Relaxed surfaces of GeGa2La3V6Sr6O27 (P-31m)

Miller indices refer to the conventional cell with roughly a = 9.4 Å, c = 6.7 Å. A slab's termination, or an adsorbate's site, needn't be the most stable one. Unless it was free, the lattice is the bulk crystal's, which may come from another functional.

A (0001) slab (4 Ga, 2 Ge, 6 La, 54 O, 12 Sr and 12 V atoms, net moment 8 μB), relaxed in r2SCAN with the first 33 atoms held:
90
Lattice="9.4535 0 0 -4.7268 8.187 0 0 0 28.9898" pbc="T T F"
V 3.168 0 12.261
V -1.584 2.743 12.261
V 3.143 5.444 12.261
O 3.934 1.371 13.325
O 6.299 2.721 13.325
O -0.78 4.092 13.325
O 3.947 4.095 13.325
O 1.573 5.466 13.325
O -0.793 6.816 13.325
O 1.52 0 13.371
Sr 6.306 0 13.431
O -0.76 1.316 13.371
Sr 1.574 2.726 13.431
Sr -3.153 5.461 13.431
O 3.967 6.871 13.371
Ge 0 0 14.495
Ga 4.727 2.729 14.495
Ga 0 5.458 14.495
Sr 3.148 0 15.559
O 7.934 0 15.619
O 0.76 1.316 15.619
Sr -1.574 2.726 15.559
Sr 3.153 5.461 15.559
O -3.967 6.871 15.619
O 5.52 1.371 15.665
O 3.154 2.721 15.665
O 0.78 4.092 15.665
O 5.506 4.095 15.665
O -1.573 5.466 15.665
O 0.793 6.816 15.665
V 6.286 0 16.729
V 1.584 2.743 16.729
V -3.143 5.444 16.729
Ga 0 5.458 7.676
Ge 0 0 7.852
O 0.543 1.425 8.943
O -3.764 7.004 8.943
O 3.221 7.945 8.943
Sr 3.24 0.039 8.999
Sr 7.8 2.786 8.999
O 0.864 4.177 8.988
O -1.541 5.35 8.988
Sr 3.141 5.362 8.999
O 0.677 6.847 8.988
O 5.706 1.392 9.114
O 3.079 2.55 9.114
O 5.395 4.246 9.114
V 1.558 2.743 9.878
V -3.13 5.467 9.878
V 1.573 8.165 9.878
O 4.718 0.099 11.138
La 4.727 2.729 11.145
O 7.009 4.037 11.138
O 2.453 4.052 11.138
La 0 5.458 11.12
La 0 0 11.209
O 2.255 1.194 11.161
O 7.292 1.356 11.161
O 0.057 2.838 11.154
O 4.633 5.637 11.161
O -2.298 6.719 11.154
O 2.241 6.818 11.154
La 0 0 17.834
O 4.701 0.143 17.845
O 7.174 1.164 17.806
O 2.148 1.392 17.806
La 4.727 2.729 17.775
O 2.5 4.044 17.845
O 6.979 4 17.845
O 4.859 5.631 17.806
O -0.07 2.933 17.882
La 0 5.458 17.873
O 2.222 6.66 17.882
O -2.152 6.782 17.882
V -1.547 2.809 19.189
V 3.067 5.442 19.189
V -1.52 8.122 19.189
O -0.733 1.474 19.902
O 3.789 1.489 19.919
O 6.269 2.537 19.919
O 4.122 4.161 19.919
O 3.817 6.815 19.902
O -3.084 8.085 19.902
Sr 1.504 2.647 20.001
Sr -3.187 5.561 20.001
Sr 1.683 8.166 20.001
O -1.003 4.146 20.053
O 1.638 5.245 20.053
O -0.635 6.983 20.053
Ga 4.727 2.729 21.195

A (0001) slab (4 Ga, 2 Ge, 6 La, 54 O, 12 Sr and 12 V atoms, net moment 8 μB), relaxed in r2SCAN with the first 30 atoms held:
90
Lattice="9.4535 0 0 -4.7268 8.187 0 0 0 27.9258" pbc="T T F"
V 3.168 0 12.261
V -1.584 2.743 12.261
V 3.143 5.444 12.261
O 3.934 1.371 13.325
O 6.299 2.721 13.325
O -0.78 4.092 13.325
O 3.947 4.095 13.325
O 1.573 5.466 13.325
O -0.793 6.816 13.325
O 1.52 0 13.371
Sr 6.306 0 13.431
O -0.76 1.316 13.371
Sr 1.574 2.726 13.431
Sr -3.153 5.461 13.431
O 3.967 6.871 13.371
Ge 0 0 14.495
Ga 4.727 2.729 14.495
Ga 0 5.458 14.495
Sr 3.148 0 15.559
O 7.934 0 15.619
O 0.76 1.316 15.619
Sr -1.574 2.726 15.559
Sr 3.153 5.461 15.559
O -3.967 6.871 15.619
O 5.52 1.371 15.665
O 3.154 2.721 15.665
O 0.78 4.092 15.665
O 5.506 4.095 15.665
O -1.573 5.466 15.665
O 0.793 6.816 15.665
Ga 4.727 2.729 7.711
Ga 0 5.458 7.711
Ge 0 0 7.821
O 7.935 0 8.933
O 0.759 1.315 8.933
O -3.967 6.872 8.933
Sr 3.133 0 9.022
O 5.558 1.416 9.036
Sr -1.567 2.714 9.022
O 3.174 2.666 9.036
O 0.722 4.082 9.036
O 5.448 4.105 9.036
O -1.553 5.521 9.036
Sr 3.16 5.473 9.022
O 0.831 6.771 9.036
V 6.268 0 9.919
V 1.593 2.759 9.919
V -3.134 5.428 9.919
O 4.711 0 11.114
O 2.336 1.336 11.145
O 7.129 1.355 11.145
O -0.011 2.691 11.145
O -2.355 4.08 11.114
O 2.371 4.107 11.114
O 4.715 5.496 11.145
O 2.402 6.832 11.145
O -2.391 6.851 11.145
La 0 0 11.185
La 4.727 2.729 11.172
La 0 5.458 11.172
V 6.288 0 16.718
V 1.583 2.741 16.718
V -3.144 5.446 16.718
O 4.75 0 17.817
O 7.08 1.346 17.785
O 2.353 1.383 17.785
O 0.021 2.729 17.785
O -2.375 4.113 17.817
O 2.352 4.074 17.817
O 4.748 5.458 17.785
O -2.374 6.804 17.785
O 2.353 6.841 17.785
La 0 0 17.863
La 4.727 2.729 17.884
La 0 5.458 17.884
V 3.151 0 19.19
V -1.575 2.729 19.19
V 3.151 5.458 19.19
O 1.602 0 19.904
O 3.911 1.342 19.92
O -0.801 1.387 19.904
O 6.336 2.716 19.92
O -0.793 4.058 19.92
O 3.934 4.129 19.92
O 1.609 5.471 19.92
O -0.816 6.845 19.92
O 3.926 6.8 19.904
Sr 6.303 0 19.968
Sr 1.575 2.728 19.968
Sr -3.152 5.459 19.968

A (11-20) slab (6 Ga, 3 Ge, 9 La, 81 O, 18 Sr and 18 V atoms, net moment 21 μB), relaxed in r2SCAN with the first 51 atoms held:
135
Lattice="6.6749 0 0 0 16.374 0 0 0 29.8534" pbc="T T F"
O 5.505 6.816 12.547
O 5.505 9.558 12.547
O 5.551 1.316 12.58
O 5.505 4.092 12.56
O 5.505 12.282 12.56
O 5.551 15.058 12.58
Ge 0 0 13.34
La 3.337 0 13.34
O 3.337 2.711 13.34
Ga 0 5.458 13.34
La 3.337 5.458 13.34
O 3.337 8.187 13.34
Ga 0 10.916 13.34
La 3.337 10.916 13.34
O 3.337 13.663 13.34
O 1.124 1.316 14.1
O 1.17 4.092 14.119
O 1.17 6.816 14.133
O 1.17 9.558 14.133
O 1.17 12.282 14.119
O 1.124 15.058 14.1
O 5.551 0 14.859
V 2.234 2.743 14.924
Sr 5.611 2.726 14.914
O 5.505 5.466 14.912
V 2.234 8.187 14.899
Sr 5.611 8.187 14.919
O 5.505 10.908 14.912
V 2.234 13.631 14.924
Sr 5.611 13.648 14.914
O 3.337 1.355 15.687
O 3.337 4.094 15.703
O 3.337 6.832 15.719
O 3.337 9.542 15.719
O 3.337 12.281 15.703
O 3.337 15.019 15.687
Sr 1.064 0 16.488
V 4.441 0 16.507
O 1.17 2.721 16.494
V 4.441 5.444 16.483
Sr 1.064 5.461 16.493
O 1.124 8.187 16.547
Sr 1.064 10.913 16.493
V 4.441 10.93 16.483
O 1.17 13.653 16.494
O 5.505 1.371 17.274
O 5.505 4.095 17.287
O 5.551 6.871 17.307
O 5.551 9.503 17.307
O 5.505 12.279 17.287
O 5.505 15.003 17.274
O 5.397 2.732 7.519
O 5.517 8.186 7.543
O 5.394 13.644 7.52
Ga 0.07 2.721 8.682
La 3.517 2.724 8.697
Ge 0.055 8.19 8.749
Ga 0.066 13.656 8.683
La 3.512 13.651 8.695
O 3.573 16.367 8.739
O 3.538 5.56 8.767
La 3.467 8.192 8.764
O 3.536 10.83 8.767
O 1.147 6.863 9.108
O 1.156 9.513 9.092
O 1.216 1.378 9.229
O 1.222 4.073 9.183
O 1.216 12.305 9.186
O 1.208 14.999 9.235
V 2.349 0.002 9.973
V 2.303 5.419 10.019
V 2.303 10.958 10.023
O 5.566 2.729 10.171
O 5.608 8.203 10.158
O 5.558 13.644 10.172
Sr 5.702 0 10.266
Sr 5.644 5.42 10.293
Sr 5.644 10.961 10.287
O 3.349 1.379 10.966
O 3.332 4.077 10.951
O 3.332 6.876 10.958
O 3.315 9.516 10.967
O 3.325 12.298 10.959
O 3.35 14.993 10.971
O 1.15 5.487 11.653
O 1.134 10.893 11.652
O 1.111 0.001 11.776
Sr 1.127 2.715 11.777
V 4.448 2.72 11.796
Sr 1.132 8.188 11.836
V 4.441 8.192 11.827
Sr 1.126 13.66 11.775
V 4.446 13.653 11.798
La 3.227 2.716 17.99
Ga 6.671 2.725 18.037
Ge 0.008 8.187 18.031
La 3.253 8.189 17.985
Ga 6.672 13.646 18.037
La 3.228 13.659 17.988
O 3.347 5.489 18.135
O 3.351 10.888 18.124
O 3.352 0.001 18.185
O 1.177 4.059 18.835
O 1.136 6.904 18.816
O 1.127 9.482 18.81
O 1.19 12.326 18.843
O 1.175 14.97 18.846
O 1.186 1.416 18.854
Sr 5.549 5.446 19.512
Sr 5.548 10.923 19.513
Sr 5.559 16.372 19.504
O 5.582 8.184 19.633
O 5.523 2.722 19.681
O 5.525 13.645 19.681
V 2.137 5.445 19.815
V 2.136 10.921 19.819
V 2.116 16.371 19.823
O 3.317 4.085 20.575
O 3.349 6.821 20.584
O 3.336 9.527 20.55
O 3.336 12.262 20.591
O 3.315 14.985 20.641
O 3.33 1.363 20.662
O 0.927 0.002 21.079
V 4.374 2.727 21.092
O 0.929 5.489 21.06
V 4.409 8.18 21.072
O 0.93 10.888 21.062
V 4.375 13.636 21.09
Sr 0.98 2.737 21.158
Sr 1.014 8.184 21.169
Sr 0.98 13.635 21.156
O 5.484 8.201 22.339
O 5.444 2.786 22.363
O 5.445 13.607 22.362

A (10-10) slab (4 Ga, 2 Ge, 6 La, 54 O, 12 Sr and 12 V atoms, net moment 14 μB), relaxed in r2SCAN with the first 36 atoms held:
90
Lattice="6.6749 0 0 0 9.4535 0 0 0 32.014" pbc="T T F"
O 1.124 3.967 13.23
O 5.551 5.487 13.23
O 5.505 0.793 13.285
O 3.337 2.379 13.269
O 3.337 7.074 13.269
O 1.17 8.661 13.285
Ga 0 0 14.643
La 3.337 0 14.643
O 1.17 1.573 14.635
Sr 5.611 3.153 14.64
O 3.337 4.727 14.624
Sr 1.064 6.301 14.64
O 5.505 7.881 14.635
V 2.234 3.143 14.657
V 4.441 6.311 14.657
O 5.505 0.78 16.008
O 3.337 2.363 16.007
O 1.17 3.947 16.006
O 5.505 5.506 16.006
O 3.337 7.09 16.007
O 1.17 8.674 16.008
O 3.337 0 17.39
Sr 1.064 1.574 17.374
V 4.441 1.584 17.357
O 5.505 3.154 17.379
Ga 0 4.727 17.372
La 3.337 4.727 17.372
O 1.17 6.299 17.379
V 2.234 7.87 17.357
Sr 5.611 7.88 17.374
O 3.337 2.348 18.745
O 1.17 3.934 18.73
O 5.505 5.52 18.73
O 3.337 7.106 18.745
O 5.551 0.76 18.784
O 1.124 8.694 18.784
O 1.072 3.9 7.976
O 5.153 5.589 7.977
O 2.913 7.218 8.044
O 5.588 8.39 8.562
O 1.354 1.296 8.782
Sr 0.66 6.351 8.809
V 3.952 6.242 8.958
V 1.936 3.107 9.177
Sr 5.507 3.39 9.232
Ga 0.1 0.06 9.308
La 3.456 9.364 9.329
O 3.039 4.854 9.44
O 3.444 2.315 10.072
O 1.224 8.455 10.364
O 5.649 0.915 10.49
O 3.719 7.225 10.536
O 5.683 5.461 10.559
O 1.019 3.593 10.676
O 3.322 0.077 11.817
O 1.239 6.129 11.848
V 4.455 1.606 11.876
O 5.459 3.249 11.929
Ge 0.002 4.724 11.912
V 2.277 7.856 11.907
La 3.349 4.764 12
Sr 5.676 7.822 11.989
Sr 1.047 1.536 12.088
Sr 1.047 6.263 19.926
La 3.349 0.037 20.014
Sr 5.676 3.095 20.025
V 2.277 3.129 20.107
V 4.455 6.333 20.138
O 5.459 7.976 20.085
Ge 0.002 9.451 20.102
O 1.239 1.402 20.166
O 3.322 4.803 20.197
O 1.019 8.319 21.338
O 5.683 0.735 21.455
O 3.719 2.498 21.478
O 5.649 5.642 21.524
O 1.224 3.728 21.65
O 3.444 7.041 21.942
O 3.039 0.127 22.575
La 3.456 4.637 22.685
Ga 0.1 4.787 22.706
V 1.936 7.833 22.837
Sr 5.507 8.117 22.782
V 3.952 1.515 23.056
Sr 0.66 1.624 23.205
O 1.354 6.023 23.232
O 5.588 3.663 23.452
O 5.153 0.862 24.037
O 2.913 2.492 23.97
O 1.072 8.626 24.038

A (20-21) slab (6 Ga, 3 Ge, 9 La, 81 O, 18 Sr and 18 V atoms, net moment 19 μB), relaxed in r2SCAN with the first 48 atoms held:
135
Lattice="9.4535 0 0 4.7268 15.6603 0 0 0 27.2252" pbc="T T F"
V 3.143 0.94 11.851
V 11.037 6.161 11.885
Ge 9.454 11.38 11.868
O 1.573 1.836 12.426
La 4.727 7.108 12.449
O 9.454 7.118 12.434
O 3.934 9.666 12.425
O 8.694 9.734 12.402
Sr 12.601 12.287 12.424
Sr 6.301 1.928 12.477
O 5.506 4.547 12.48
O 10.233 4.548 12.478
O 7.934 12.339 12.455
O 7.106 14.934 12.457
O 11.801 14.934 12.457
Ga 9.454 2.837 13.031
V 7.87 8.041 13.038
V 6.286 13.285 13.036
O 3.967 1.14 13.648
O 8.661 1.13 13.577
Sr 3.153 3.742 13.59
O 7.881 3.83 13.649
O 2.363 6.395 13.613
O 7.09 6.395 13.613
O 6.299 8.96 13.576
Sr 11.027 9.048 13.635
O 5.52 11.661 13.648
O 10.213 11.65 13.577
O 4.727 14.225 13.613
La 9.454 14.225 13.613
V 6.311 4.749 14.187
Ga 4.727 9.954 14.194
V 12.621 15.166 14.189
O 3.947 8.242 14.747
O 8.674 8.244 14.745
Sr 7.88 10.862 14.748
Sr 1.579 0.503 14.801
O 6.247 0.452 14.77
O 5.487 3.056 14.823
O 10.247 3.124 14.8
O 4.727 5.672 14.791
La 9.454 5.682 14.776
O 12.608 10.955 14.799
O 7.106 13.517 14.768
O 11.801 13.517 14.768
V 3.143 6.63 15.34
Ge 4.727 1.41 15.357
V 11.037 11.851 15.374
O 2.564 0.759 7.466
Ge 9.309 5.617 8.374
V 1.425 0.225 8.552
O 5.777 14.096 8.684
O 9.497 1.214 8.898
O 3.702 3.731 8.962
O 8.768 3.96 9.035
O 6.962 9.047 8.96
O 10.087 14.282 9.003
La 4.532 1.625 9.066
Sr 3.182 6.548 9.071
O 11.509 9.225 9.116
O 8.056 6.682 9.225
Sr 11.042 11.824 9.184
V 7.885 2.366 9.536
V 6.405 7.608 9.62
Ga 4.661 12.911 9.654
O 4.013 11.203 9.808
O 6.984 0.712 9.925
O 5.473 5.949 9.915
O 10.425 5.926 9.909
O 2.354 0.542 10.034
O 6.257 3.208 9.991
O 8.772 11.126 10.145
O 12.624 13.838 10.136
Sr 1.54 3.385 10.229
O 4.628 8.378 10.154
La 9.429 8.622 10.205
Sr 7.954 13.627 10.246
V 10.926 14.734 10.44
Ga 4.718 4.288 10.544
V 3.13 9.403 10.578
O 4.719 0.003 11.216
Sr 7.812 5.132 11.243
Sr 6.254 10.396 11.217
O 5.618 12.993 11.232
O 8.634 2.418 11.294
O 3.921 2.544 11.27
O 3.204 5.289 11.305
O 6.983 7.789 11.336
O 11.765 7.842 11.318
O 11.045 10.493 11.344
La 9.257 0.042 11.42
O 10.236 13.057 11.372
La 4.86 12.784 15.763
O 3.145 2.362 15.897
Sr 7.872 2.389 15.853
O 2.194 4.996 15.919
O 6.983 4.969 15.851
O 10.988 7.53 15.929
O 5.561 10.358 15.947
O 8.635 15.447 15.894
Sr 6.335 7.566 16.015
O 10.248 10.257 15.975
O 9.472 12.842 15.997
O 13.302 15.431 15.992
Ga 9.461 8.509 16.601
V 1.576 3.323 16.653
V 8.008 13.722 16.84
La 4.788 4.277 16.953
Sr 3.246 9.342 17.023
Sr 10.97 14.834 16.98
O 5.443 1.707 17.083
O 9.277 4.142 17.086
O 3.919 6.703 17.055
O 8.583 6.768 17.107
O 6.246 14.491 17.104
O 7.91 9.516 17.182
O 11.809 12.274 17.175
O 0.806 1.516 17.366
O 7.382 12.009 17.45
V 6.299 10.396 17.643
Ga 4.803 15.502 17.573
V 8.243 5.259 18.027
Sr 3.186 1.007 18.058
O 2.535 3.643 18.091
Sr 11.156 6.356 18.225
O 10.478 8.947 18.231
La 9.672 11.108 18.168
O 4.743 11.746 18.195
O 8.812 14.249 18.245
O 6.649 4.801 18.429
O 5.455 9.163 18.368
V 12.762 12.599 18.649
O 13.068 14.426 18.562
O 9.123 5.481 19.388
O 11.663 11.965 19.732
